Relaxed surfaces of WV3 (Fm-3m)

Miller indices refer to the conventional cell with roughly a = 6.1 Å. A slab's termination, or an adsorbate's site, needn't be the most stable one. Unless it was free, the lattice is the bulk crystal's, which may come from another functional.

A (100) slab (24 V and 8 W atoms), relaxed in r2SCAN with the first 16 atoms held:
32
Lattice="4.2797 0 0 0 8.6225 0 0 0 25.3723" pbc="T T F"
W 0 0 10.407
V 2.14 2.156 10.407
W 0 4.311 10.407
V 2.14 6.467 10.407
V 0 2.137 11.928
V 2.14 4.298 11.924
V 0 6.448 11.928
V 2.14 8.61 11.924
W 2.14 2.124 13.444
V 0 4.28 13.444
W 2.14 6.435 13.444
V 0 8.591 13.444
V 0 2.111 14.961
V 2.14 4.261 14.965
V 0 6.423 14.961
V 2.14 8.572 14.965
V 0 0.273 7.406
V 0 4.584 7.406
W 2.14 2.112 7.525
W 2.14 6.423 7.525
V 2.14 0.022 8.88
V 0 2.191 8.903
V 2.14 4.333 8.88
V 0 6.502 8.903
V 2.14 2.076 16.506
W 0 4.244 16.477
V 2.14 6.387 16.506
W 0 8.555 16.477
V 0 2.018 17.912
V 2.14 4.293 17.882
V 0 6.329 17.912
V 2.14 8.604 17.882

A (110) slab (30 V and 10 W atoms), relaxed in r2SCAN:
40
Lattice="7.4126 0 0 2.4709 7.0658 0 0 0 23.2994" pbc="T T F"
V 2.471 1.766 7.431
V 7.413 5.299 7.431
W 0 0 7.47
V 5.005 0.917 7.48
V 7.349 2.615 7.48
W 4.942 3.533 7.47
V 2.534 4.45 7.48
V 4.878 6.148 7.48
W 3.706 0 9.51
V 1.22 0.877 9.521
V 6.177 1.766 9.521
V 3.722 2.656 9.521
W 1.235 3.533 9.51
V 6.162 4.41 9.521
V 3.706 5.299 9.521
V 8.664 6.189 9.521
W 0 0 11.65
V 4.937 0.875 11.65
V 2.471 1.766 11.65
V 7.417 2.657 11.65
W 4.942 3.533 11.65
V 2.466 4.408 11.65
V 7.413 5.299 11.65
V 4.946 6.19 11.65
W 3.706 0 13.789
V 1.22 0.877 13.779
V 6.177 1.766 13.778
V 3.722 2.656 13.779
W 1.235 3.533 13.789
V 6.162 4.41 13.779
V 3.706 5.299 13.778
V 8.664 6.189 13.779
W 0 0 15.83
V 5.005 0.917 15.819
V 7.349 2.615 15.819
W 4.942 3.533 15.83
V 2.534 4.45 15.819
V 4.878 6.148 15.819
V 2.471 1.766 15.868
V 7.413 5.299 15.868

A (211) slab (54 V and 18 W atoms), relaxed in r2SCAN:
72
Lattice="4.2797 0 0 0 21.1975 0 0 0 24.6235" pbc="T T F"
V 0 1.065 7.535
V 0 6.234 7.456
V 0 8.955 7.463
V 0 11.664 7.535
V 0 16.833 7.456
V 0 19.554 7.463
W 0 3.659 7.574
W 0 14.257 7.574
W 2.14 0.013 8.635
V 2.14 5.248 8.586
V 2.14 7.943 8.639
W 2.14 10.612 8.635
V 2.14 15.846 8.586
V 2.14 18.541 8.639
V 2.14 2.67 8.67
V 2.14 13.269 8.67
V 0 1.809 9.848
V 0 4.418 9.841
W 0 7.081 9.825
V 0 9.766 9.82
V 0 12.408 9.848
V 0 15.016 9.841
W 0 17.68 9.825
V 0 20.365 9.82
V 2.14 0.894 11.097
W 2.14 3.543 11.112
V 2.14 6.19 11.082
V 2.14 8.842 11.066
V 2.14 11.492 11.097
W 2.14 14.141 11.112
V 2.14 16.789 11.082
V 2.14 19.441 11.066
W 0 0 12.312
V 0 2.643 12.317
V 0 5.299 12.312
V 0 7.955 12.306
W 0 10.599 12.312
V 0 13.242 12.317
V 0 15.898 12.312
V 0 18.554 12.306
V 2.14 4.409 13.542
W 2.14 7.056 13.511
V 2.14 9.705 13.526
V 2.14 15.007 13.542
W 2.14 17.655 13.511
V 2.14 20.304 13.526
V 2.14 1.757 13.558
V 2.14 12.356 13.558
V 0 0.832 14.804
W 0 3.518 14.799
V 0 6.181 14.782
V 0 8.789 14.776
V 0 11.431 14.804
W 0 14.116 14.799
V 0 16.78 14.782
V 0 19.388 14.776
V 2.14 2.656 15.984
V 2.14 5.351 16.038
V 2.14 7.929 15.954
W 2.14 10.586 15.989
V 2.14 13.255 15.984
V 2.14 15.95 16.038
V 2.14 18.527 15.954
W 2.14 21.184 15.989
W 0 6.94 17.05
W 0 17.539 17.05
V 0 9.534 17.088
V 0 20.133 17.088
V 0 1.644 17.161
V 0 4.365 17.168
V 0 12.243 17.161
V 0 14.963 17.168

A (531) slab (36 V and 12 W atoms, net moment 4 μB), relaxed in r2SCAN with the first 18 atoms held:
48
Lattice="7.4126 0 0 -1.2354 7.3827 0 0 0 26.7729" pbc="T T F"
V 3.706 0.679 11.211
W 1.235 1.521 11.466
V 6.177 2.362 11.721
V 3.706 3.211 11.978
V 1.235 4.06 12.235
W 6.177 4.902 12.49
V 3.706 5.744 12.745
V 1.235 6.592 13.002
V 0 0.059 13.259
W 4.942 0.9 13.514
V 2.471 1.742 13.769
V 0 2.591 14.026
V 4.942 3.44 14.283
W 2.471 4.282 14.538
V 0 5.124 14.793
V 4.942 5.972 15.05
V 2.471 6.821 15.307
W 1.235 0.28 15.562
W 1.311 2.797 7.663
V 6.283 3.618 7.784
V 3.74 4.375 7.995
V 1.203 5.234 8.235
W 6.22 6.118 8.467
V 3.774 6.952 8.694
V 2.499 0.441 8.842
V 0.009 1.311 9.196
W 4.921 2.112 9.406
V 2.437 2.99 9.727
V -0.023 3.823 9.939
V 4.955 4.67 10.179
W 2.472 5.539 10.439
V -0.018 6.367 10.689
V 4.936 7.224 10.935
V 6.168 1.115 15.838
V 3.705 1.981 16.085
V 1.258 2.81 16.335
W 6.173 3.657 16.59
V 3.694 4.532 16.838
V 1.247 5.366 17.05
V 6.183 6.194 17.329
W 3.726 7.062 17.594
V 2.506 0.548 17.809
V 0.007 1.368 18.112
V 4.85 2.241 18.337
W 2.44 3.078 18.546
V 0.025 3.941 18.726
V 4.847 4.81 19.059
V 2.27 5.628 19.165

A (331) slab (24 V and 8 W atoms), relaxed in r2SCAN with the first 12 atoms held:
32
Lattice="4.2797 0 0 2.1398 9.3853 0 0 0 25.5549" pbc="T T F"
V 4.28 6.876 10.863
V 2.14 5.396 11.209
V 4.28 3.915 11.556
W 2.14 2.439 11.907
V 4.28 0.964 12.258
V 4.28 8.869 12.604
V 2.14 7.388 12.951
W 4.28 5.912 13.302
V 2.14 4.437 13.653
V 4.28 2.956 13.999
V 2.14 1.475 14.346
W 0 0 14.697
V 4.279 2.818 7.558
W 2.14 1.328 7.877
V 2.14 9.351 8.17
V 4.28 7.816 8.408
V 2.14 6.316 8.826
W 4.28 4.927 9.186
V 2.14 3.405 9.472
V 4.28 1.953 9.826
V 2.14 0.46 10.169
W 2.14 8.346 10.529
V 4.28 7.906 15.047
V 2.14 6.417 15.387
V 4.279 4.947 15.733
W 2.14 3.46 16.11
V 4.28 1.969 16.341
V 2.14 0.578 16.818
V 2.14 8.404 17.079
W 4.28 6.987 17.381
V 2.14 5.584 17.662
V 4.28 4.034 18.033

A (210) slab (48 V and 16 W atoms), relaxed in r2SCAN with the first 24 atoms held:
64
Lattice="7.4854 0 0 2.4469 11.0554 0 0 0 24.8984" pbc="T T F"
V 1.238 2.211 10.757
V 7.471 4.973 10.755
V 6.204 7.739 10.757
V 4.951 10.501 10.755
W 0 0 11.433
V 6.226 2.764 11.433
W 4.966 5.528 11.433
V 3.706 8.292 11.433
V 4.981 0.554 12.111
V 3.728 3.317 12.109
V 2.462 6.082 12.111
V 8.694 8.844 12.109
V 2.483 1.107 12.787
W 1.223 3.871 12.787
V 7.449 6.635 12.787
W 6.19 9.399 12.787
V 7.471 1.66 13.464
V 6.204 4.425 13.465
V 4.951 7.188 13.464
V 3.685 9.953 13.465
W 4.966 2.214 14.142
V 3.706 4.978 14.142
W 2.447 7.742 14.142
V 8.673 10.506 14.142
V 5.034 2.25 7.516
V 2.514 7.777 7.516
W 3.79 4.994 7.635
W 8.756 10.522 7.635
V 2.551 2.853 8.141
V 1.334 5.501 8.128
V 7.517 8.381 8.141
V 6.3 11.028 8.128
V 1.316 0.578 8.667
W 7.521 3.318 8.748
V 6.282 6.106 8.667
W 5.002 8.846 8.748
V 6.249 1.093 9.431
V 4.995 3.873 9.423
V 3.73 6.62 9.431
V 2.475 9.401 9.423
W 3.729 1.653 10.087
V 2.477 4.408 10.081
W 8.696 7.181 10.087
V 7.443 9.935 10.081
V 3.737 0.01 14.808
V 2.471 2.789 14.812
V 8.704 5.538 14.808
V 7.437 8.317 14.812
W 1.207 0.563 15.476
V 7.455 3.336 15.477
W 6.173 6.09 15.476
V 4.936 8.864 15.477
V 4.86 3.881 16.135
V 2.341 9.409 16.135
V 6.161 1.09 16.159
V 3.642 6.617 16.159
V 3.67 1.668 16.821
W 2.411 4.462 16.771
V 8.636 7.196 16.821
W 7.377 9.989 16.771
V 1.181 2.265 17.327
V 6.147 7.793 17.327
V 7.394 4.937 17.354
V 4.875 10.465 17.354

A (531) slab (36 V and 12 W atoms, net moment 4 μB), relaxed in r2SCAN with the first 18 atoms held:
48
Lattice="7.4126 0 0 -1.2354 7.3827 0 0 0 26.7709" pbc="T T F"
V 6.177 4.843 11.209
V 3.706 5.692 11.466
V 1.235 6.541 11.723
W 0 0 11.978
V 4.942 0.842 12.233
V 2.471 1.691 12.49
V 0 2.539 12.747
W 4.942 3.381 13.002
V 2.471 4.223 13.257
V 0 5.072 13.514
V 4.942 5.921 13.771
W 2.471 6.763 14.026
V 1.235 0.222 14.281
V 6.177 1.07 14.538
V 3.706 1.919 14.795
W 1.235 2.761 15.05
V 6.177 3.603 15.305
V 3.706 4.452 15.562
V 3.964 6.826 7.529
V 2.503 0.263 7.736
W 0.029 1.234 8.075
V 5.017 2.036 8.208
V 2.473 2.905 8.446
V -0.016 3.745 8.678
W 4.93 4.588 8.955
V 2.474 5.458 9.172
V -0.031 6.278 9.387
V 4.948 7.144 9.722
W 3.698 0.607 9.919
V 1.214 1.475 10.183
V 6.171 2.316 10.426
V 3.71 3.16 10.691
W 1.23 4.01 10.946
V 1.251 5.299 15.831
W 6.179 6.134 16.074
V 3.697 6.968 16.331
V 2.476 0.443 16.577
V 0.025 1.29 16.836
W 4.959 2.152 17.074
V 2.472 3.005 17.345
V 0.028 3.853 17.642
V 4.9 4.701 17.836
W 2.442 5.551 18.076
V 0.007 6.391 18.33
V 4.939 7.219 18.556
V 3.666 0.672 18.723
W 1.157 1.491 18.93
V 6.157 2.386 19.254

A (331) slab (48 V and 16 W atoms, net moment 0.6 μB), relaxed in r2SCAN:
64
Lattice="4.2797 0 0 0 18.7706 0 0 0 25.9014" pbc="T T F"
V 0 2.936 7.54
V 2.14 1.37 7.897
V 0 10.767 7.917
W 2.14 9.278 8.245
W 0 18.738 8.18
V 0 7.924 8.525
V 2.14 17.313 8.494
V 0 15.775 8.744
V 2.14 6.365 8.77
V 0 4.973 9.247
V 2.14 14.276 9.161
W 2.14 3.491 9.46
W 0 12.877 9.536
V 0 1.996 9.83
V 2.14 11.367 9.836
V 2.14 0.524 10.176
V 0 9.925 10.186
V 2.14 8.434 10.538
V 0 17.801 10.509
W 0 6.944 10.908
W 2.14 16.311 10.856
V 2.14 5.463 11.237
V 0 14.833 11.206
V 2.14 13.359 11.537
V 0 3.976 11.574
V 2.14 2.51 11.921
V 0 11.891 11.916
W 0 1.031 12.26
W 2.14 10.423 12.279
V 0 8.943 12.626
V 2.14 18.318 12.581
V 0 16.842 12.921
V 2.14 7.469 12.981
V 0 5.993 13.321
V 2.14 15.368 13.276
W 2.14 4.509 13.642
W 0 13.887 13.623
V 0 3.03 13.98
V 2.14 12.419 13.985
V 2.14 1.564 14.328
V 0 10.951 14.364
V 0 0.077 14.665
V 2.14 9.477 14.695
W 0 7.999 15.045
W 2.14 17.366 14.993
V 2.14 6.51 15.393
V 0 15.877 15.363
V 0 5.016 15.725
V 2.14 14.386 15.716
V 2.14 3.544 16.071
V 0 12.943 16.066
W 0 2.049 16.441
W 2.14 11.433 16.366
V 2.14 0.567 16.655
V 0 10.034 16.741
V 0 17.946 17.132
V 2.14 8.536 17.157
V 0 6.997 17.407
V 2.14 16.387 17.376
W 2.14 5.572 17.721
W 0 15.033 17.656
V 0 4.17 18.004
V 2.14 13.543 17.984
V 2.14 2.604 18.361

A (210) slab (48 V and 16 W atoms, net moment 1.5 μB), relaxed in r2SCAN:
64
Lattice="7.4854 0 0 2.4469 11.0554 0 0 0 25.5765" pbc="T T F"
V 7.685 1.591 7.6
V 3.819 10.125 7.572
V 5.102 2.24 8.128
V 2.573 7.742 8.137
W 8.803 10.539 8.144
W 3.792 4.965 8.303
V 7.547 8.375 8.745
V 2.556 2.794 8.783
V 1.361 5.485 8.781
V 6.29 11.037 8.78
V 6.269 6.067 9.345
W 7.511 3.323 9.425
W 5.006 8.839 9.417
V 1.299 0.562 9.466
V 6.274 1.104 10.082
V 4.971 3.881 10.119
V 3.731 6.599 10.127
V 2.497 9.403 10.085
W 8.713 7.187 10.742
V 7.474 9.949 10.735
W 3.764 1.666 10.767
V 2.49 4.426 10.774
V 7.477 4.977 11.418
V 6.219 7.753 11.403
V 4.976 10.502 11.441
V 1.254 2.22 11.451
W 0.005 -0.001 12.129
V 6.23 2.77 12.131
W 4.974 5.538 12.131
V 3.707 8.299 12.129
V 4.985 0.554 12.778
V 3.72 3.326 12.805
V 2.458 6.091 12.795
V 8.695 8.845 12.775
W 1.212 3.877 13.443
V 7.442 6.642 13.441
W 6.178 9.393 13.448
V 2.478 1.106 13.454
V 7.447 1.658 14.128
V 6.183 4.43 14.136
V 4.926 7.173 14.17
V 3.669 9.946 14.16
W 4.941 2.21 14.82
V 3.691 4.985 14.833
W 2.437 7.743 14.829
V 8.661 10.506 14.805
V 2.433 2.774 15.495
V 8.662 5.533 15.503
V 7.419 8.333 15.451
V 6.173 11.041 15.465
V 7.403 3.31 16.119
W 1.192 0.548 16.156
W 6.142 6.098 16.151
V 4.882 8.853 16.247
V 6.153 1.067 16.789
V 4.889 3.872 16.812
V 3.631 6.559 16.804
V 2.327 9.432 16.8
W 7.362 9.958 17.281
V 3.608 1.609 17.425
W 2.36 4.37 17.43
V 8.561 7.19 17.435
V 1.06 2.277 17.992
V 7.347 4.774 17.98

A (311) slab (36 V and 12 W atoms), relaxed in r2SCAN:
48
Lattice="4.2797 0 0 0 14.346 0 0 0 25.6928" pbc="T T F"
W 0 0.303 7.691
V 0 12.004 7.933
V 2.14 4.777 8.032
V 2.14 2.02 8.309
V 0 9.222 8.309
V 0 6.474 8.766
V 2.14 13.781 8.827
W 0 3.909 9.213
W 2.14 11.133 9.191
V 2.14 8.521 9.623
V 0 1.322 9.776
V 2.14 5.865 10.127
V 0 13.084 10.115
V 0 10.481 10.498
V 2.14 3.275 10.566
W 0 7.843 10.945
W 2.14 0.655 11.111
V 0 5.207 11.465
V 2.14 12.394 11.499
V 2.14 9.789 11.876
V 0 2.612 11.997
V 2.14 7.181 12.338
V 0 14.317 12.449
W 2.14 4.544 12.846
W 0 11.717 12.846
V 0 9.117 13.244
V 2.14 1.908 13.355
V 0 6.476 13.695
V 2.14 13.646 13.817
V 0 3.881 14.227
V 2.14 11.041 14.194
W 2.14 8.433 14.582
W 0 1.246 14.748
V 2.14 5.813 15.127
V 0 12.953 15.195
V 2.14 3.223 15.566
V 0 10.35 15.578
V 0 7.765 15.916
V 2.14 0.567 16.069
W 0 5.179 16.48
W 2.14 12.302 16.502
V 0 2.615 16.928
V 2.14 9.654 16.866
V 2.14 7.069 17.384
V 0 14.213 17.383
V 2.14 4.312 17.661
V 0 11.431 17.76
W 0 8.786 18.001

A (311) slab (18 V and 6 W atoms, net moment 0.2 μB), relaxed in r2SCAN with the first 10 atoms held:
24
Lattice="4.2797 0 0 2.1398 7.173 0 0 0 25.2358" pbc="T T F"
V 2.14 3.252 10.564
W 2.14 0.638 11.021
V 4.28 5.198 11.478
V 4.28 2.591 11.934
V 2.14 7.158 12.389
W 2.14 4.544 12.846
V 2.14 1.93 13.303
V 4.28 6.497 13.759
V 4.28 3.89 14.215
W 4.28 1.277 14.672
W 4.28 0.17 7.63
V 2.14 4.701 7.929
V 2.14 1.915 8.263
V 4.28 6.514 8.785
W 4.28 3.898 9.2
V 4.28 1.275 9.686
V 2.14 5.859 10.095
V 2.14 5.826 15.15
V 2.14 3.226 15.531
V 2.14 0.607 16.025
W 4.28 5.171 16.464
V 4.28 2.563 16.899
V 2.14 7.008 17.336
V 2.14 4.236 17.649

A (511) slab (30 V and 10 W atoms, net moment 4 μB), relaxed in r2SCAN with the first 16 atoms held:
40
Lattice="4.2797 0 0 -2.1398 11.1676 0 0 0 26.1692" pbc="T T F"
V 0 4.944 10.888
V 2.14 9.489 11.183
W 2.14 2.87 11.474
V 0 7.419 11.764
V 0 0.796 12.06
V 2.14 5.34 12.356
W 0 9.889 12.646
V 0 3.27 12.937
V 2.14 7.815 13.233
V 2.14 1.191 13.528
W 0 5.74 13.819
V 2.14 10.289 14.109
V 2.14 3.666 14.405
V 0 8.21 14.701
W 0 1.592 14.991
V 2.14 6.14 15.282
V 2.14 5.917 7.489
V 0 10.572 7.828
W 0 4.251 8.108
V 2.14 8.671 8.32
V 2.14 2.059 8.52
V 0 6.606 8.836
W 0 0.006 9.127
V 2.14 4.547 9.473
V 0 9.128 9.724
V 0 2.499 9.982
W 2.14 7.019 10.291
V 2.14 0.391 10.57
V 0 10.683 15.598
V 0 4.072 15.898
W 2.14 8.596 16.168
V 2.14 1.957 16.428
V 0 6.498 16.765
V 2.14 11.075 17.026
W 2.14 4.425 17.352
V 0 9.08 17.599
V 0 2.294 17.972
V 2.14 6.84 18.118
W 2.14 0.504 18.28
V 0 4.971 18.649

A (111) slab (12 V and 4 W atoms, net moment 0.7 μB), relaxed in r2SCAN with the first 6 atoms held:
16
Lattice="4.2797 0 0 -2.1398 3.7063 0 0 0 27.9848" pbc="T T F"
V 0 0 11.79
W 2.14 1.235 12.669
V 0 2.471 13.549
V 0 0 14.436
V 2.14 1.235 15.323
W 0 2.471 16.202
V 2.14 1.235 7.508
V 0 2.471 8.346
W 0 0 9.111
V 2.14 1.235 10.005
V 0 2.471 10.87
V 0 0 17.11
V 2.14 1.235 17.995
V 0 2.471 18.868
W 0 0 19.638
V 2.14 1.235 20.482

A (111) slab (24 V and 8 W atoms, net moment 1.9 μB), relaxed in r2SCAN:
32
Lattice="4.2797 0 0 0 7.4126 0 0 0 28.8716" pbc="T T F"
V 0 5.017 7.541
V 0 2.425 8.362
V 2.14 6.216 8.451
W 2.14 3.742 9.149
W 0 7.384 9.231
V 2.14 1.264 9.994
V 0 4.922 10.043
V 0 2.477 10.873
V 2.14 6.163 10.915
V 0 0.012 11.796
V 2.14 3.698 11.793
W 2.14 1.242 12.676
W 0 4.931 12.693
V 0 2.465 13.566
V 2.14 6.18 13.557
V 0 0.005 14.427
V 2.14 3.701 14.444
V 2.14 1.241 15.306
V 0 4.939 15.315
W 0 2.464 16.196
W 2.14 6.188 16.179
V 0 0.008 17.078
V 2.14 3.694 17.076
V 2.14 1.229 17.999
V 0 4.956 17.957
V 2.14 6.197 18.828
V 0 2.442 18.878
W 2.14 3.735 19.64
W 0 7.376 19.723
V 0 4.903 20.42
V 2.14 1.282 20.51
V 2.14 6.102 21.33
